Relaxed structures from a DFT study of the solute In on the (111) surface of Cu (Fm-3m); unreconstructed, with the B step (close-packed, with a triangular microfacet), on the vicinal (332) surface with terraces 11.7 Å wide, one In per 7.6 Å of step

They can include metastable forms, forms that only their symmetry keeps from distorting, and reference structures, such as a clean host or a free molecule. Many lattices were held, and may come from another functional.

A slab (80 Cu and 1 In atoms), relaxed in PBEsol with the first 39 atoms held:
81
Lattice="7.5721 0 0 0 11.8387 0 0 0 23.9" pbc="T T F"
Cu 1.262 7.534 5.503
Cu 3.786 7.534 5.503
Cu 6.31 7.534 5.503
Cu 0 9.686 5.884
Cu 2.524 9.686 5.884
Cu 5.048 9.686 5.884
Cu 1.262 0 6.264
Cu 3.786 0 6.264
Cu 6.31 0 6.264
Cu 0 2.152 6.645
Cu 2.524 2.152 6.645
Cu 5.048 2.152 6.645
Cu 1.262 4.305 7.025
Cu 3.786 4.305 7.025
Cu 6.31 4.305 7.025
Cu 0 6.457 7.406
Cu 2.524 6.457 7.406
Cu 5.048 6.457 7.406
Cu 1.262 8.61 7.786
Cu 3.786 8.61 7.786
Cu 6.31 8.61 7.786
Cu 0 10.762 8.167
Cu 2.524 10.762 8.167
Cu 5.048 10.762 8.167
Cu 1.262 1.076 8.547
Cu 3.786 1.076 8.547
Cu 6.31 1.076 8.547
Cu 0 3.229 8.928
Cu 2.524 3.229 8.928
Cu 5.048 3.229 8.928
Cu 1.262 5.381 9.308
Cu 3.786 5.381 9.308
Cu 6.31 5.381 9.308
Cu 0 7.534 9.689
Cu 2.524 7.534 9.689
Cu 5.048 7.534 9.689
Cu 1.262 9.686 10.069
Cu 3.786 9.686 10.069
Cu 6.31 9.686 10.069
Cu 0 -0.001 10.435
Cu 2.524 0 10.435
Cu 5.048 0 10.435
Cu 1.262 2.152 10.805
Cu 3.786 2.151 10.807
Cu 6.31 2.152 10.805
Cu 0 4.309 11.181
Cu 2.524 4.31 11.181
Cu 5.048 4.31 11.181
Cu 1.262 6.453 11.58
Cu 3.786 6.452 11.578
Cu 6.31 6.453 11.58
Cu 0 8.599 11.967
Cu 2.519 8.598 11.963
Cu 5.053 8.598 11.963
Cu 1.256 10.751 12.329
Cu 3.786 10.755 12.326
Cu 6.316 10.751 12.329
Cu 0 1.068 12.695
Cu 2.523 1.074 12.692
Cu 5.049 1.074 12.692
Cu 1.263 3.24 13.047
Cu 3.786 3.241 13.048
Cu 6.309 3.24 13.047
Cu 0 5.423 13.486
Cu 2.529 5.421 13.485
Cu 5.043 5.421 13.485
Cu 1.283 7.516 13.871
Cu 3.786 7.547 13.861
Cu 6.289 7.516 13.871
Cu 2.556 9.701 14.227
Cu 5.016 9.701 14.227
Cu 1.285 0.044 14.599
Cu 3.786 0.017 14.579
Cu 6.287 0.044 14.599
In 0 9.599 14.834
Cu 0 2.152 14.942
Cu 2.529 2.155 14.942
Cu 5.043 2.155 14.942
Cu 1.264 4.259 15.243
Cu 3.786 4.263 15.247
Cu 6.308 4.259 15.243

A slab (80 Cu and 1 In atoms), relaxed in PBEsol with the first 39 atoms held:
81
Lattice="7.5721 0 0 0 11.8387 0 0 0 23.9" pbc="T T F"
Cu 1.262 7.534 5.503
Cu 3.786 7.534 5.503
Cu 6.31 7.534 5.503
Cu 0 9.686 5.884
Cu 2.524 9.686 5.884
Cu 5.048 9.686 5.884
Cu 1.262 0 6.264
Cu 3.786 0 6.264
Cu 6.31 0 6.264
Cu 0 2.152 6.645
Cu 2.524 2.152 6.645
Cu 5.048 2.152 6.645
Cu 1.262 4.305 7.025
Cu 3.786 4.305 7.025
Cu 6.31 4.305 7.025
Cu 0 6.457 7.406
Cu 2.524 6.457 7.406
Cu 5.048 6.457 7.406
Cu 1.262 8.61 7.786
Cu 3.786 8.61 7.786
Cu 6.31 8.61 7.786
Cu 0 10.762 8.167
Cu 2.524 10.762 8.167
Cu 5.048 10.762 8.167
Cu 1.262 1.076 8.547
Cu 3.786 1.076 8.547
Cu 6.31 1.076 8.547
Cu 0 3.229 8.928
Cu 2.524 3.229 8.928
Cu 5.048 3.229 8.928
Cu 1.262 5.381 9.308
Cu 3.786 5.381 9.308
Cu 6.31 5.381 9.308
Cu 0 7.534 9.689
Cu 2.524 7.534 9.689
Cu 5.048 7.534 9.689
Cu 1.262 9.686 10.069
Cu 3.786 9.686 10.069
Cu 6.31 9.686 10.069
Cu 0 0.002 10.435
Cu 2.523 0.001 10.433
Cu 5.049 0.001 10.433
Cu 1.263 2.158 10.812
Cu 3.786 2.161 10.814
Cu 6.309 2.158 10.812
Cu 0 4.311 11.203
Cu 2.524 4.32 11.208
Cu 5.048 4.32 11.208
Cu 1.28 6.469 11.576
Cu 3.786 6.46 11.599
Cu 6.292 6.469 11.576
Cu 0 8.611 11.948
Cu 2.533 8.618 11.943
Cu 5.039 8.618 11.943
Cu 1.263 10.756 12.324
Cu 3.786 10.763 12.315
Cu 6.309 10.756 12.324
Cu 0 1.067 12.696
Cu 2.527 1.065 12.693
Cu 5.045 1.065 12.693
Cu 1.281 3.208 13.079
Cu 3.786 3.234 13.071
Cu 6.291 3.208 13.079
Cu 2.572 5.447 13.559
Cu 5 5.447 13.559
In 0 5.523 13.753
Cu 3.786 7.612 13.866
Cu 1.315 7.703 13.867
Cu 6.257 7.703 13.867
Cu 2.539 9.749 14.23
Cu 5.034 9.749 14.23
Cu 0 9.75 14.23
Cu 1.265 11.831 14.589
Cu 3.786 11.824 14.588
Cu 6.307 11.831 14.589
Cu 0 2.072 14.966
Cu 2.542 2.06 14.963
Cu 5.03 2.06 14.963
Cu 3.786 4.167 15.295
Cu 1.326 4.079 15.393
Cu 6.247 4.079 15.393

A slab (80 Cu and 1 In atoms), relaxed in PBEsol with the first 39 atoms held:
81
Lattice="7.5721 0 0 0 11.8387 0 0 0 23.9" pbc="T T F"
Cu 1.262 7.534 5.503
Cu 3.786 7.534 5.503
Cu 6.31 7.534 5.503
Cu 0 9.686 5.884
Cu 2.524 9.686 5.884
Cu 5.048 9.686 5.884
Cu 1.262 0 6.264
Cu 3.786 0 6.264
Cu 6.31 0 6.264
Cu 0 2.152 6.645
Cu 2.524 2.152 6.645
Cu 5.048 2.152 6.645
Cu 1.262 4.305 7.025
Cu 3.786 4.305 7.025
Cu 6.31 4.305 7.025
Cu 0 6.457 7.406
Cu 2.524 6.457 7.406
Cu 5.048 6.457 7.406
Cu 1.262 8.61 7.786
Cu 3.786 8.61 7.786
Cu 6.31 8.61 7.786
Cu 0 10.762 8.167
Cu 2.524 10.762 8.167
Cu 5.048 10.762 8.167
Cu 1.262 1.076 8.547
Cu 3.786 1.076 8.547
Cu 6.31 1.076 8.547
Cu 0 3.229 8.928
Cu 2.524 3.229 8.928
Cu 5.048 3.229 8.928
Cu 1.262 5.381 9.308
Cu 3.786 5.381 9.308
Cu 6.31 5.381 9.308
Cu 0 7.534 9.689
Cu 2.524 7.534 9.689
Cu 5.048 7.534 9.689
Cu 1.262 9.686 10.069
Cu 3.786 9.686 10.069
Cu 6.31 9.686 10.069
Cu 0 0.001 10.44
Cu 2.524 0.001 10.44
Cu 5.048 11.835 10.436
Cu 1.262 2.153 10.801
Cu 3.787 2.155 10.808
Cu 6.309 2.155 10.808
Cu 0 4.315 11.189
Cu 2.524 4.315 11.189
Cu 5.048 4.317 11.182
Cu 1.262 6.452 11.579
Cu 3.788 6.457 11.577
Cu 6.308 6.457 11.577
Cu 0.002 8.593 11.961
Cu 2.522 8.593 11.961
Cu 5.048 8.594 11.961
Cu 1.262 10.753 12.327
Cu 3.785 10.751 12.326
Cu 6.311 10.751 12.326
Cu 0.002 1.081 12.701
Cu 2.522 1.081 12.701
Cu 5.048 1.07 12.693
Cu 3.786 3.244 13.048
Cu 6.31 3.244 13.048
Cu 1.262 3.252 13.054
Cu 2.532 5.442 13.494
Cu 5.048 5.444 13.494
Cu 7.564 5.442 13.494
Cu 1.262 7.558 13.876
Cu 3.786 7.563 13.873
Cu 6.31 7.563 13.873
Cu 0.002 9.696 14.223
Cu 2.522 9.696 14.223
Cu 5.048 9.693 14.225
Cu 1.262 11.83 14.583
Cu 3.788 11.819 14.58
Cu 6.308 11.819 14.58
Cu 2.536 2.109 14.943
Cu 5.048 2.106 14.938
Cu 7.56 2.109 14.943
Cu 3.825 4.234 15.253
Cu 6.271 4.234 15.253
In 1.262 4.411 15.68

A slab (81 Cu and 1 In atoms), relaxed in PBEsol with the first 39 atoms held:
82
Lattice="7.5721 0 0 0 11.8387 0 0 0 23.9" pbc="T T F"
Cu 1.262 7.534 5.503
Cu 3.786 7.534 5.503
Cu 6.31 7.534 5.503
Cu 0 9.686 5.884
Cu 2.524 9.686 5.884
Cu 5.048 9.686 5.884
Cu 1.262 0 6.264
Cu 3.786 0 6.264
Cu 6.31 0 6.264
Cu 0 2.152 6.645
Cu 2.524 2.152 6.645
Cu 5.048 2.152 6.645
Cu 1.262 4.305 7.025
Cu 3.786 4.305 7.025
Cu 6.31 4.305 7.025
Cu 0 6.457 7.406
Cu 2.524 6.457 7.406
Cu 5.048 6.457 7.406
Cu 1.262 8.61 7.786
Cu 3.786 8.61 7.786
Cu 6.31 8.61 7.786
Cu 0 10.762 8.167
Cu 2.524 10.762 8.167
Cu 5.048 10.762 8.167
Cu 1.262 1.076 8.547
Cu 3.786 1.076 8.547
Cu 6.31 1.076 8.547
Cu 0 3.229 8.928
Cu 2.524 3.229 8.928
Cu 5.048 3.229 8.928
Cu 1.262 5.381 9.308
Cu 3.786 5.381 9.308
Cu 6.31 5.381 9.308
Cu 0 7.534 9.689
Cu 2.524 7.534 9.689
Cu 5.048 7.534 9.689
Cu 1.262 9.686 10.069
Cu 3.786 9.686 10.069
Cu 6.31 9.686 10.069
Cu 0 11.837 10.443
Cu 2.524 11.837 10.441
Cu 5.048 11.837 10.443
Cu 1.261 2.154 10.812
Cu 3.787 2.154 10.812
Cu 6.31 2.155 10.812
Cu -0.001 4.314 11.191
Cu 2.524 4.303 11.174
Cu 5.049 4.314 11.191
Cu 1.258 6.458 11.58
Cu 3.79 6.458 11.58
Cu 6.31 6.452 11.592
Cu 2.524 8.599 11.945
Cu 5.053 8.603 11.957
Cu 7.567 8.603 11.957
Cu 1.265 10.745 12.337
Cu 3.783 10.745 12.337
Cu 6.31 10.755 12.333
Cu 0 1.072 12.698
Cu 2.524 1.068 12.699
Cu 5.048 1.072 12.698
Cu 1.261 3.241 13.065
Cu 3.787 3.241 13.065
Cu 6.31 3.249 13.063
Cu 2.524 5.406 13.438
Cu 0.001 5.44 13.519
Cu 5.047 5.44 13.519
Cu 1.245 7.595 13.859
Cu 3.803 7.595 13.859
Cu 6.31 7.572 13.879
Cu 5.053 9.71 14.237
Cu 7.567 9.71 14.237
Cu 2.524 9.693 14.257
Cu 1.26 11.834 14.591
Cu 3.788 11.834 14.591
Cu 6.31 11.837 14.595
Cu -0.001 2.124 14.947
Cu 2.524 2.115 14.948
Cu 5.049 2.124 14.947
Cu 1.265 4.225 15.299
Cu 3.783 4.225 15.299
Cu 6.31 4.237 15.267
In 2.524 6.525 15.938

A slab (81 Cu and 1 In atoms), relaxed in PBEsol with the first 39 atoms held:
82
Lattice="7.5721 0 0 0 11.8387 0 0 0 23.9" pbc="T T F"
Cu 1.262 7.534 5.503
Cu 3.786 7.534 5.503
Cu 6.31 7.534 5.503
Cu 0 9.686 5.884
Cu 2.524 9.686 5.884
Cu 5.048 9.686 5.884
Cu 1.262 0 6.264
Cu 3.786 0 6.264
Cu 6.31 0 6.264
Cu 0 2.152 6.645
Cu 2.524 2.152 6.645
Cu 5.048 2.152 6.645
Cu 1.262 4.305 7.025
Cu 3.786 4.305 7.025
Cu 6.31 4.305 7.025
Cu 0 6.457 7.406
Cu 2.524 6.457 7.406
Cu 5.048 6.457 7.406
Cu 1.262 8.61 7.786
Cu 3.786 8.61 7.786
Cu 6.31 8.61 7.786
Cu 0 10.762 8.167
Cu 2.524 10.762 8.167
Cu 5.048 10.762 8.167
Cu 1.262 1.076 8.547
Cu 3.786 1.076 8.547
Cu 6.31 1.076 8.547
Cu 0 3.229 8.928
Cu 2.524 3.229 8.928
Cu 5.048 3.229 8.928
Cu 1.262 5.381 9.308
Cu 3.786 5.381 9.308
Cu 6.31 5.381 9.308
Cu 0 7.534 9.689
Cu 2.524 7.534 9.689
Cu 5.048 7.534 9.689
Cu 1.262 9.686 10.069
Cu 3.786 9.686 10.069
Cu 6.31 9.686 10.069
Cu 2.526 0 10.434
Cu 5.048 0.002 10.436
Cu 7.57 0 10.434
Cu 1.262 2.155 10.808
Cu 3.787 2.157 10.808
Cu 6.309 2.157 10.808
Cu 0 4.317 11.186
Cu 2.524 4.317 11.186
Cu 5.048 4.316 11.187
Cu 1.262 6.453 11.588
Cu 3.786 6.454 11.585
Cu 6.31 6.454 11.585
Cu 0.001 8.592 11.962
Cu 2.523 8.592 11.962
Cu 5.048 8.597 11.965
Cu 1.262 10.755 12.312
Cu 3.789 10.755 12.324
Cu 6.307 10.755 12.324
Cu 2.528 1.074 12.691
Cu 5.048 1.072 12.699
Cu 7.568 1.074 12.691
Cu 1.262 3.243 13.05
Cu 3.786 3.246 13.052
Cu 6.31 3.246 13.052
Cu 0.001 5.444 13.507
Cu 2.523 5.444 13.507
Cu 5.048 5.441 13.506
Cu 1.262 7.568 13.911
Cu 3.788 7.56 13.883
Cu 6.308 7.56 13.883
Cu 2.55 9.694 14.211
Cu 5.048 9.698 14.235
Cu 7.547 9.694 14.211
Cu 1.262 0.022 14.581
Cu 3.784 11.831 14.607
Cu 6.312 11.831 14.607
Cu 2.526 2.131 14.944
Cu 5.048 2.126 14.94
Cu 7.57 2.131 14.944
Cu 1.262 4.243 15.245
Cu 3.788 4.243 15.246
Cu 6.308 4.243 15.246
In 1.262 10.009 16.513

A slab (81 Cu and 1 In atoms), relaxed in PBEsol with the first 39 atoms held:
82
Lattice="7.5721 0 0 0 11.8387 0 0 0 23.9" pbc="T T F"
Cu 1.262 7.534 5.503
Cu 3.786 7.534 5.503
Cu 6.31 7.534 5.503
Cu 0 9.686 5.884
Cu 2.524 9.686 5.884
Cu 5.048 9.686 5.884
Cu 1.262 0 6.264
Cu 3.786 0 6.264
Cu 6.31 0 6.264
Cu 0 2.152 6.645
Cu 2.524 2.152 6.645
Cu 5.048 2.152 6.645
Cu 1.262 4.305 7.025
Cu 3.786 4.305 7.025
Cu 6.31 4.305 7.025
Cu 0 6.457 7.406
Cu 2.524 6.457 7.406
Cu 5.048 6.457 7.406
Cu 1.262 8.61 7.786
Cu 3.786 8.61 7.786
Cu 6.31 8.61 7.786
Cu 0 10.762 8.167
Cu 2.524 10.762 8.167
Cu 5.048 10.762 8.167
Cu 1.262 1.076 8.547
Cu 3.786 1.076 8.547
Cu 6.31 1.076 8.547
Cu 0 3.229 8.928
Cu 2.524 3.229 8.928
Cu 5.048 3.229 8.928
Cu 1.262 5.381 9.308
Cu 3.786 5.381 9.308
Cu 6.31 5.381 9.308
Cu 0 7.534 9.689
Cu 2.524 7.534 9.689
Cu 5.048 7.534 9.689
Cu 1.262 9.686 10.069
Cu 3.786 9.686 10.069
Cu 6.31 9.686 10.069
Cu 0 0 10.431
Cu 2.523 11.837 10.438
Cu 5.049 11.837 10.438
Cu 1.263 2.156 10.81
Cu 3.786 2.161 10.802
Cu 6.309 2.156 10.81
Cu 0 4.316 11.189
Cu 2.524 4.318 11.188
Cu 5.048 4.318 11.188
Cu 1.263 6.452 11.585
Cu 3.786 6.456 11.585
Cu 6.309 6.452 11.585
Cu 0 8.59 11.952
Cu 2.524 8.598 11.967
Cu 5.049 8.598 11.967
Cu 3.786 10.75 12.337
Cu 1.262 10.755 12.322
Cu 6.31 10.755 12.322
Cu 0 1.072 12.692
Cu 2.531 1.08 12.686
Cu 5.041 1.08 12.686
Cu 1.261 3.242 13.055
Cu 3.786 3.249 13.053
Cu 6.311 3.242 13.055
Cu 0 5.439 13.507
Cu 2.524 5.442 13.507
Cu 5.048 5.442 13.507
Cu 1.263 7.557 13.883
Cu 3.786 7.567 13.877
Cu 6.309 7.557 13.883
Cu 0 9.678 14.2
Cu 2.521 9.697 14.248
Cu 5.051 9.697 14.248
Cu 1.289 0.01 14.572
Cu 6.283 0.01 14.572
Cu 3.786 11.836 14.596
Cu 2.528 2.131 14.946
Cu 5.044 2.131 14.946
Cu 0 2.116 14.969
Cu 1.262 4.239 15.246
Cu 3.786 4.245 15.249
Cu 6.31 4.239 15.246
In 0 10.757 16.624
